Relaxed structures from a DFT study of Te on As's site at the As core of the 30° Shockley partial in GaAs (F-43m)

They can include metastable forms and reference structures, such as a clean host or a free molecule. Learned potentials proposed many of the starting structures, and made any amorphous part.

The defect in the dipole's cell (As287Ga288Te), relaxed in r2SCAN:
576
Lattice="21.4436 -19.6645 0.9696 20.3312 19.6645 -0.8532 0 0 16.0337" pbc="T T T"
As 12.495 9.405 -0.366
Ga 28.727 10.245 -0.278
As 17.192 6.128 -0.19
As 24.154 6.128 -0.153
Ga 19.512 6.94 -0.155
Ga 26.46 6.946 -0.203
As 19.49 9.396 -0.166
As 26.431 9.399 -0.205
Ga 14.828 10.212 -0.238
Ga 21.807 10.212 -0.158
As 14.856 12.674 -0.208
Ga 24.22 3.675 -0.099
As 21.814 12.67 -0.121
Ga 17.186 13.485 -0.134
Ga 24.127 13.493 -0.146
As 24.165 15.95 -0.068
As 17.251 15.942 -0.046
Ga 19.581 16.776 -0.02
As 12.874 -0.445 0.056
Ga 15.146 0.391 0.062
Ga 26.864 -2.858 0.235
Ga 12.953 -2.888 0.294
As 31.643 -3.587 0.394
Ga 10.717 -6.209 0.507
Ga 31.625 -6.07 0.492
As 10.69 -3.784 0.486
As 8.395 -6.984 0.607
Ga 6.141 -2.872 0.72
As 6.244 -0.402 0.825
Ga 33.998 -2.811 0.861
Ga 3.976 0.427 0.964
As 41.212 -0.424 1.099
Ga 38.926 0.412 1.164
As 4.22 2.883 1.202
Ga 6.57 3.708 1.242
As 34.16 -0.369 1.287
As 6.633 6.161 1.356
Ga 34.489 3.746 1.51
As 34.529 6.187 1.541
Ga 8.984 6.928 1.539
Ga 11.328 10.251 1.611
As 11.396 2.804 1.655
As 32.19 2.994 1.679
As 13.682 6.118 1.714
Ga 29.91 7.001 1.677
As 29.894 9.439 1.699
Ga 13.727 3.655 1.786
As 27.623 6.138 1.792
Ga 16.01 6.937 1.799
As 15.998 9.396 1.78
As 22.961 9.391 1.843
Ga 18.323 10.21 1.835
Ga 25.27 10.204 1.808
As 25.261 12.654 1.845
As 18.434 2.855 1.901
As 25.384 2.857 1.909
Ga 20.744 3.671 1.915
Ga 27.681 3.682 1.852
As 20.679 6.124 1.858
Ga 22.991 6.938 1.852
As 18.34 12.668 1.873
Ga 20.66 13.489 1.891
As 23.225 -0.418 2.043
As 30.044 -0.409 1.954
Ga 11.755 0.394 2.05
Ga 18.59 0.405 2.05
Ga 25.524 0.404 2.007
As 20.711 15.946 1.977
Ga 23.028 16.783 1.957
As 16.302 -0.421 2.087
As 18.727 -16.789 2.213
Ga 21.039 -15.957 2.176
As 21.047 -3.684 2.186
Ga 16.409 -2.872 2.21
Ga 23.359 -2.87 2.189
As 21.107 -13.502 2.254
Ga 16.5 -12.669 2.316
Ga 23.428 -12.682 2.259
As 16.506 -10.22 2.338
As 23.452 -10.225 2.289
Ga 18.814 -9.405 2.293
Ga 25.777 -9.412 2.329
As 18.793 -6.953 2.273
As 25.77 -6.955 2.304
Ga 21.105 -6.138 2.256
As 14.116 -3.706 2.292
As 28.054 -3.679 2.282
Ga 30.374 -2.822 2.32
Ga 14.162 -6.156 2.351
Ga 28.096 -6.136 2.375
Ga 32.168 0.654 2.382
As 30.45 -10.258 2.476
Ga 11.882 -9.442 2.463
As 11.871 -7.005 2.491
As 32.793 -6.936 2.532
Ga 7.234 -6.201 2.632
Ga 9.558 -3.095 2.551
As 7.23 -3.758 2.698
Ga 35.134 -6.154 2.754
As 35.189 -3.695 2.844
Ga 37.543 -2.893 2.936
Ga 7.259 0.477 2.88
As 2.831 -0.415 2.963
Ga 0.547 0.42 3.025
Te 9.599 -0.557 3.24
As 37.785 -0.439 3.151
Ga 35.503 0.364 3.253
As 7.729 2.875 3.265
As 35.614 2.852 3.466
Ga 10.142 3.568 3.592
As 10.15 6.061 3.58
Ga 33.382 6.988 3.565
As 12.49 9.397 3.643
Ga 31.085 3.848 3.694
As 31.051 6.262 3.684
Ga 12.482 6.918 3.691
Ga 28.737 10.22 3.727
As 14.937 2.839 3.832
As 28.842 2.861 3.844
As 17.191 6.125 3.819
Ga 26.464 6.947 3.803
As 19.488 9.393 3.841
As 26.432 9.397 3.802
Ga 14.822 10.213 3.771
As 14.844 12.678 3.803
As 21.919 2.853 3.929
Ga 17.252 3.67 3.885
Ga 24.22 3.671 3.908
As 24.158 6.125 3.853
Ga 19.51 6.938 3.854
Ga 21.805 10.209 3.85
As 21.811 12.666 3.887
Ga 17.176 13.484 3.879
Ga 24.124 13.486 3.864
As 24.161 15.944 3.94
Ga 22.067 0.402 4.037
Ga 28.916 0.38 3.979
As 17.231 15.942 3.975
Ga 19.559 16.776 3.994
As 19.775 -0.417 4.055
As 26.631 -0.421 4.055
Ga 15.157 0.394 4.091
As 22.177 -16.782 4.175
Ga 17.575 -15.965 4.233
Ga 24.507 -15.95 4.181
As 17.583 -3.692 4.212
As 24.534 -3.69 4.217
Ga 19.883 -2.869 4.181
As 12.876 -0.438 4.162
As 17.641 -13.506 4.304
As 24.582 -13.494 4.266
Ga 19.951 -12.683 4.266
Ga 26.915 -12.681 4.326
As 19.968 -10.227 4.294
As 26.95 -10.219 4.348
Ga 22.285 -9.41 4.289
As 15.334 -6.967 4.34
As 22.27 -6.955 4.27
Ga 17.636 -6.143 4.28
Ga 24.59 -6.144 4.293
Ga 12.969 -2.895 4.304
Ga 26.852 -2.866 4.251
As 13.053 -10.244 4.441
Ga 15.352 -9.414 4.354
As 29.299 -6.934 4.405
As 31.659 -3.585 4.399
Ga 29.286 -9.409 4.454
Ga 10.723 -6.237 4.532
Ga 31.629 -6.069 4.498
As 8.398 -7.003 4.615
As 10.707 -3.805 4.563
Ga 6.139 -2.889 4.74
Ga 34.037 -2.849 4.855
As 6.224 -0.418 4.904
Ga 32.253 0.649 4.866
Ga 3.957 0.431 5
As 41.15 -0.422 5.128
Ga 38.861 0.413 5.206
As 4.214 2.885 5.215
As 34.375 -0.435 5.282
Ga 6.566 3.7 5.273
As 6.632 6.155 5.372
Ga 34.509 3.75 5.488
Ga 8.982 6.925 5.548
As 32.226 2.973 5.644
As 34.537 6.188 5.55
Ga 11.326 10.251 5.619
As 11.38 2.768 5.682
As 13.673 6.101 5.723
Ga 29.904 7.002 5.717
As 29.894 9.436 5.723
Ga 13.719 3.633 5.795
Ga 27.672 3.683 5.831
As 27.617 6.137 5.802
Ga 16.003 6.928 5.806
As 15.994 9.389 5.786
Ga 18.32 10.203 5.842
Ga 25.271 10.2 5.817
As 30.242 -0.353 5.95
As 18.444 2.856 5.908
As 25.377 2.856 5.919
Ga 20.752 3.672 5.923
As 20.683 6.125 5.865
Ga 22.994 6.936 5.857
As 22.961 9.389 5.85
As 25.261 12.649 5.853
As 18.337 12.66 5.878
Ga 20.656 13.482 5.898
Ga 18.63 0.407 6.049
Ga 25.488 0.402 6.045
As 20.703 15.939 5.98
Ga 23.015 16.777 5.961
As 16.355 -0.428 6.079
As 23.2 -0.422 6.071
As 18.71 -16.788 6.226
Ga 21.026 -15.955 6.189
As 21.046 -3.687 6.201
Ga 16.43 -2.881 6.214
Ga 23.356 -2.873 6.202
Ga 11.654 0.352 6.182
As 21.1 -13.499 6.265
Ga 16.506 -12.669 6.323
Ga 23.421 -12.675 6.271
As 23.451 -10.219 6.298
Ga 18.816 -9.406 6.304
Ga 25.778 -9.404 6.341
As 18.794 -6.954 6.289
As 25.777 -6.945 6.313
Ga 21.104 -6.14 6.269
As 14.143 -3.723 6.29
As 28.076 -3.659 6.287
Ga 30.402 -2.786 6.319
As 16.508 -10.221 6.351
Ga 14.179 -6.173 6.354
Ga 28.106 -6.121 6.381
As 30.448 -10.262 6.483
Ga 11.894 -9.482 6.467
As 11.899 -7.057 6.483
As 32.788 -6.937 6.543
Ga 7.234 -6.209 6.636
Ga 9.543 -3.031 6.61
As 7.23 -3.768 6.714
Ga 35.127 -6.153 6.774
As 35.172 -3.692 6.88
Ga 7.339 0.428 6.941
Ga 37.521 -2.881 6.957
As 2.795 -0.421 6.966
Ga 0.528 0.425 7.022
As 9.524 -0.625 7.194
As 37.699 -0.42 7.206
Ga 35.404 0.442 7.342
As 7.75 2.85 7.279
As 35.595 2.9 7.489
Ga 10.15 3.587 7.607
As 10.152 6.072 7.589
Ga 33.379 6.977 7.581
As 12.492 9.4 7.649
Ga 31.086 3.728 7.682
As 31.071 6.178 7.686
Ga 12.485 6.924 7.696
Ga 28.728 10.228 7.736
As 14.949 2.845 7.837
As 28.814 2.884 7.843
As 17.194 6.129 7.826
Ga 26.459 6.94 7.814
As 26.429 9.391 7.811
Ga 14.825 10.209 7.779
As 14.852 12.671 7.809
Ga 29.001 0.44 7.915
As 21.919 2.853 7.942
Ga 17.261 3.676 7.889
Ga 24.221 3.673 7.918
As 24.153 6.125 7.864
Ga 19.514 6.94 7.861
As 19.488 9.394 7.85
Ga 21.804 10.208 7.858
As 21.806 12.663 7.895
Ga 17.182 13.482 7.884
Ga 24.118 13.481 7.869
As 24.14 15.935 7.944
As 26.701 -0.409 8.034
As 17.242 15.939 7.973
Ga 19.569 16.774 8.002
As 12.972 -0.466 8.108
As 19.755 -0.417 8.084
Ga 15.218 0.405 8.06
Ga 22.047 0.401 8.063
As 22.174 -16.78 8.182
Ga 24.503 -15.945 8.192
As 17.579 -3.692 8.231
As 24.543 -3.682 8.225
Ga 19.879 -2.87 8.195
Ga 17.573 -15.959 8.251
As 17.638 -13.502 8.317
As 24.58 -13.491 8.275
Ga 19.949 -12.681 8.279
Ga 26.915 -12.684 8.34
As 19.97 -10.225 8.306
Ga 22.287 -9.407 8.301
As 22.275 -6.952 8.28
Ga 17.632 -6.145 8.295
Ga 24.595 -6.138 8.301
Ga 12.995 -2.923 8.297
Ga 26.863 -2.858 8.253
As 26.949 -10.222 8.358
Ga 15.347 -9.42 8.368
As 15.329 -6.97 8.359
As 29.295 -6.935 8.414
As 31.643 -3.587 8.411
As 13.044 -10.247 8.469
Ga 29.284 -9.41 8.461
Ga 10.739 -6.309 8.501
Ga 31.623 -6.07 8.509
As 10.763 -3.901 8.495
As 8.397 -7.004 8.618
Ga 6.109 -2.897 8.739
Ga 33.997 -2.811 8.879
As 6.138 -0.424 8.88
Ga 3.898 0.445 8.995
As 41.184 -0.426 9.137
Ga 38.906 0.412 9.193
As 4.215 2.888 9.221
As 34.161 -0.369 9.305
Ga 6.585 3.681 9.283
As 6.635 6.143 9.381
Ga 34.489 3.745 9.534
As 34.53 6.184 9.572
Ga 8.982 6.929 9.557
Ga 11.328 10.25 9.627
As 9.576 -0.626 9.744
As 11.426 2.804 9.674
As 32.189 2.994 9.699
As 13.688 6.126 9.727
Ga 29.91 7.001 9.695
As 29.894 9.439 9.718
Ga 13.742 3.667 9.799
As 27.623 6.138 9.811
Ga 16.015 6.942 9.815
As 16 9.399 9.796
Ga 25.273 10.208 9.823
As 18.437 2.857 9.919
As 25.384 2.858 9.928
Ga 20.747 3.672 9.932
Ga 27.681 3.682 9.87
As 20.681 6.125 9.874
Ga 22.993 6.939 9.868
As 22.963 9.393 9.859
Ga 18.325 10.211 9.852
As 18.34 12.669 9.89
As 25.268 12.658 9.855
Ga 20.66 13.487 9.91
As 30.044 -0.409 9.973
Ga 11.77 0.383 10.036
Ga 25.526 0.405 10.028
As 20.708 15.944 9.994
Ga 23.024 16.778 9.975
As 16.301 -0.419 10.113
As 23.227 -0.418 10.07
Ga 18.59 0.407 10.075
As 18.719 -16.789 10.234
Ga 21.03 -15.954 10.199
As 21.049 -3.685 10.211
Ga 16.417 -2.872 10.229
Ga 23.36 -2.869 10.21
As 21.103 -13.499 10.275
Ga 16.5 -12.67 10.338
Ga 23.423 -12.678 10.283
As 23.45 -10.223 10.309
Ga 18.815 -9.406 10.315
As 18.796 -6.954 10.299
As 25.769 -6.952 10.323
Ga 21.106 -6.138 10.278
As 14.128 -3.712 10.315
As 28.054 -3.679 10.3
Ga 30.374 -2.822 10.337
As 16.507 -10.221 10.364
Ga 25.775 -9.408 10.35
Ga 14.165 -6.162 10.368
Ga 28.095 -6.135 10.392
Ga 9.569 -3.005 10.423
Ga 32.169 0.654 10.401
As 30.448 -10.258 10.491
Ga 11.883 -9.445 10.492
As 11.873 -7.008 10.522
As 32.792 -6.937 10.548
Ga 7.241 -6.192 10.638
As 7.257 -3.75 10.69
Ga 35.133 -6.154 10.772
Ga 7.496 0.404 10.767
As 35.187 -3.695 10.863
Ga 37.541 -2.894 10.957
As 2.814 -0.421 10.995
Ga 0.535 0.422 11.057
As 37.778 -0.441 11.18
Ga 35.497 0.362 11.279
As 7.802 2.825 11.271
As 35.614 2.85 11.489
Ga 10.179 3.596 11.606
As 10.162 6.08 11.591
Ga 33.378 7 11.592
Ga 31.085 3.852 11.713
As 31.051 6.267 11.704
Ga 12.492 6.93 11.706
As 12.495 9.406 11.659
Ga 28.739 10.237 11.742
As 14.933 2.856 11.848
As 17.192 6.128 11.836
Ga 26.465 6.955 11.82
As 26.434 9.406 11.818
Ga 14.827 10.218 11.788
As 14.848 12.682 11.821
As 21.917 2.856 11.948
As 28.843 2.864 11.862
Ga 17.253 3.672 11.902
Ga 24.22 3.674 11.926
As 24.16 6.129 11.871
Ga 19.512 6.94 11.871
As 19.492 9.396 11.858
Ga 21.809 10.213 11.867
As 21.82 12.67 11.902
Ga 17.18 13.487 11.897
Ga 24.134 13.494 11.877
As 24.183 15.95 11.946
Ga 28.917 0.382 11.998
As 17.236 15.944 11.994
Ga 19.566 16.775 12.014
As 12.785 -0.435 12.126
As 19.763 -0.415 12.082
As 26.633 -0.421 12.074
Ga 15.084 0.409 12.078
Ga 22.059 0.404 12.06
As 22.179 -16.781 12.192
Ga 24.511 -15.952 12.203
As 17.576 -3.687 12.239
As 24.536 -3.689 12.237
Ga 19.877 -2.867 12.203
Ga 17.572 -15.965 12.255
As 17.64 -13.507 12.325
As 24.584 -13.495 12.285
Ga 19.95 -12.683 12.288
Ga 26.919 -12.685 12.345
As 19.969 -10.227 12.315
Ga 22.285 -9.409 12.31
As 22.271 -6.955 12.29
Ga 17.631 -6.139 12.301
Ga 24.59 -6.142 12.312
Ga 12.939 -2.885 12.297
Ga 26.853 -2.866 12.27
As 26.951 -10.222 12.364
Ga 15.349 -9.406 12.377
As 15.327 -6.959 12.367
As 29.299 -6.934 12.421
As 31.658 -3.586 12.416
As 13.047 -10.228 12.476
Ga 29.287 -9.409 12.47
Ga 10.685 -6.135 12.507
Ga 31.629 -6.07 12.515
As 10.645 -3.674 12.505
As 8.392 -6.982 12.628
Ga 6.169 -2.885 12.739
As 6.385 -0.426 12.824
Ga 34.036 -2.85 12.873
Ga 32.251 0.65 12.885
Ga 4.079 0.418 12.951
As 41.155 -0.424 13.158
Ga 38.865 0.413 13.232
As 4.247 2.876 13.217
As 34.37 -0.437 13.304
Ga 6.603 3.673 13.275
As 6.647 6.139 13.375
Ga 34.508 3.752 13.507
As 34.537 6.191 13.569
Ga 8.989 6.928 13.563
Ga 11.329 10.253 13.636
As 11.398 2.805 13.683
As 32.226 2.975 13.661
As 13.683 6.119 13.74
Ga 29.905 7.016 13.734
As 29.89 9.454 13.74
Ga 13.722 3.655 13.815
Ga 27.673 3.689 13.848
As 27.619 6.145 13.819
Ga 16.01 6.938 13.824
As 16 9.398 13.803
Ga 25.275 10.213 13.834
As 18.435 2.858 13.927
As 25.378 2.859 13.936
Ga 20.746 3.671 13.941
As 20.682 6.126 13.882
Ga 22.994 6.941 13.874
As 22.965 9.395 13.867
Ga 18.326 10.21 13.859
As 18.347 12.667 13.895
As 25.271 12.665 13.87
Ga 20.667 13.489 13.914
As 30.242 -0.353 13.968
As 20.726 15.946 13.995
Ga 23.047 16.784 13.973
As 16.283 -0.415 14.085
As 23.2 -0.42 14.087
Ga 11.531 0.365 14.08
Ga 18.578 0.407 14.059
Ga 25.488 0.405 14.062
As 18.714 -16.789 14.245
Ga 21.03 -15.957 14.207
As 21.044 -3.686 14.219
Ga 16.395 -2.868 14.227
Ga 23.354 -2.871 14.219
As 21.103 -13.501 14.283
Ga 16.505 -12.665 14.341
Ga 23.424 -12.677 14.289
As 23.454 -10.22 14.316
Ga 18.815 -9.403 14.323
As 18.792 -6.952 14.306
As 25.778 -6.945 14.329
Ga 21.103 -6.138 14.286
As 14.1 -3.695 14.307
As 28.078 -3.66 14.305
Ga 30.402 -2.786 14.336
As 16.507 -10.217 14.37
Ga 25.779 -9.403 14.356
Ga 14.154 -6.145 14.369
Ga 28.108 -6.122 14.398
As 30.451 -10.259 14.499
Ga 11.872 -9.411 14.48
As 11.851 -6.965 14.489
As 32.79 -6.935 14.56
Ga 9.528 -2.85 14.573
Ga 7.243 -6.175 14.656
As 7.257 -3.736 14.725
Ga 35.13 -6.152 14.792
As 35.174 -3.692 14.897
As 2.884 -0.414 14.944
Ga 7.505 0.409 14.886
Ga 37.524 -2.881 14.975
Ga 0.592 0.419 15.022
As 9.646 -0.548 15.227
As 37.699 -0.421 15.225
As 7.758 2.851 15.296
Ga 35.405 0.441 15.36
As 35.598 2.899 15.504
Ga 10.14 3.593 15.604
As 10.157 6.078 15.605
Ga 33.374 6.994 15.589
Ga 31.085 3.732 15.697
As 31.07 6.184 15.7
Ga 12.487 6.929 15.715
Ga 29.001 0.442 15.931
As 14.936 2.841 15.857
As 28.814 2.887 15.859
Ga 17.248 3.673 15.91
As 26.702 -0.409 16.049
As 21.916 2.854 15.958
As 19.737 -0.416 16.085
Ga 22.034 0.401 16.072
As 22.192 -16.784 16.192
Ga 24.522 -15.957 16.197
As 17.562 -3.685 16.238
As 24.544 -3.683 16.24
Ga 19.867 -2.868 16.207
Ga 17.576 -15.959 16.267
As 17.64 -13.502 16.333
As 24.589 -13.5 16.286
Ga 19.951 -12.682 16.295
Ga 26.923 -12.686 16.34
As 19.972 -10.225 16.321
Ga 22.288 -9.407 16.316
As 22.276 -6.952 16.295
Ga 17.622 -6.138 16.306
Ga 24.596 -6.138 16.317
As 26.952 -10.223 16.369
Ga 15.341 -9.408 16.38
As 15.316 -6.958 16.367
As 29.296 -6.936 16.431
As 13.034 -10.224 16.466
Ga 29.287 -9.411 16.477
